Relaxed crystal structures

LiCaBN2 (P4/nmm), relaxed in r2SCAN:
{"group": "P4/nmm", "origin": 2, "cell": {"a": 3.604, "c": 9.616}, "sites": [["Li", "2a", 0.75, 0.25, 0], ["N", "2c", 0.25, 0.25, 0.1039], ["B", "2c", 0.25, 0.25, 0.2396], ["N", "2c", 0.25, 0.25, 0.3816], ["Ca", "2c", 0.25, 0.25, 0.6263]]}

NaCaBN2 (Cmcm), relaxed in r2SCAN:
{"group": "Cmcm", "cell": {"a": 4.932, "b": 10.892, "c": 5.012}, "sites": [["Na", "4c", 0, 0.0849, 0.25], ["Ca", "4c", 0, 0.394, 0.25], ["B", "4c", 0, 0.7331, 0.25], ["N", "4c", 0, 0.6092, 0.25], ["N", "4c", 0, 0.8557, 0.25]]}

NaCaBN2 (Cmcm), relaxed in HSE06:
{"group": "Cmcm", "cell": {"a": 4.936, "b": 10.915, "c": 5.023}, "sites": [["Na", "4c", 0, 0.0844, 0.25], ["Ca", "4c", 0, 0.3946, 0.25], ["B", "4c", 0, 0.7328, 0.25], ["N", "4c", 0, 0.6094, 0.25], ["N", "4c", 0, 0.8549, 0.25]]}

Li5Ca3MnN6 (P31m), relaxed in r2SCAN:
{"group": "P31m", "cell": {"a": 6.009, "c": 5.596}, "sites": [["Mn", "1a", 0, 0, 0.63], ["Li", "2b", "1/3", "2/3", 0.6029], ["Li", "3c", 0.3463, 0, 0.3795], ["Ca", "3c", 0.6554, 0, 0.0314], ["N", "1a", 0, 0, 0.3274], ["N", "2b", "1/3", "2/3", 0.2506], ["N", "3c", 0.2692, 0, 0.7349]]}

Li5Ca3MnN6 (R3), relaxed in r2SCAN:
{"group": "R3", "cell": {"a": 5.976, "c": 16.999}, "sites": [["Mn", "3a", 0, 0, 0.21], ["Li", "3a", 0, 0, 0.5392], ["Li", "3a", 0, 0, 0.8677], ["Li", "9b", 0.3486, -0.0018, 0.1287], ["Ca", "9b", 0.6552, -0.0061, 0.0145], ["N", "3a", 0, 0, 0.1093], ["N", "3a", 0, 0, 0.4233], ["N", "3a", 0, 0, 0.7503], ["N", "9b", 0.2732, 0.0065, 0.2444]]}

Li5Ca3MnN6 (P21/m), relaxed in r2SCAN:
{"group": "P2_1/m", "cell": {"a": 6.122, "b": 10.411, "c": 5.571, "beta": 88.89}, "sites": [["Mn", "2e", 0.086, 0.25, 0.64], ["N", "2e", 0.0765, 0.25, 0.3369], ["N", "2e", 0.3496, 0.25, 0.7402], ["N", "4f", 0.957, 0.3837, 0.7498], ["N", "4f", 0.5777, 0.4172, 0.2486], ["Ca", "2e", 0.725, 0.25, 0.0148], ["Ca", "4f", 0.7451, 0.5675, -0.0357], ["Li", "4f", 0.1332, 0.5876, 0.5924], ["Li", "4f", 0.4859, 0.4144, 0.6009], ["Li", "2e", 0.5703, 0.75, 0.6342]]}

Li5Ca3MnN6 (Pnma), relaxed in r2SCAN:
{"group": "Pnma", "cell": {"a": 8.366, "b": 10.053, "c": 8.195}, "sites": [["Mn", "4c", 0.0873, 0.25, 0.052], ["N", "4c", 0.2899, 0.25, 0.0355], ["N", "4c", 1.0092, 0.25, 0.8605], ["N", "8d", 0.0201, 0.3902, 0.1503], ["N", "8d", 0.3305, 0.5807, 0.0341], ["Li", "8d", 0.0932, 0.5772, 0.0591], ["Li", "4c", 0.0607, 0.25, 0.6179], ["Li", "8d", 0.0413, 0.5825, 0.5962], ["Ca", "4c", 0.2504, 0.25, 0.3555], ["Ca", "8d", 0.2561, 0.5694, 0.3219]]}
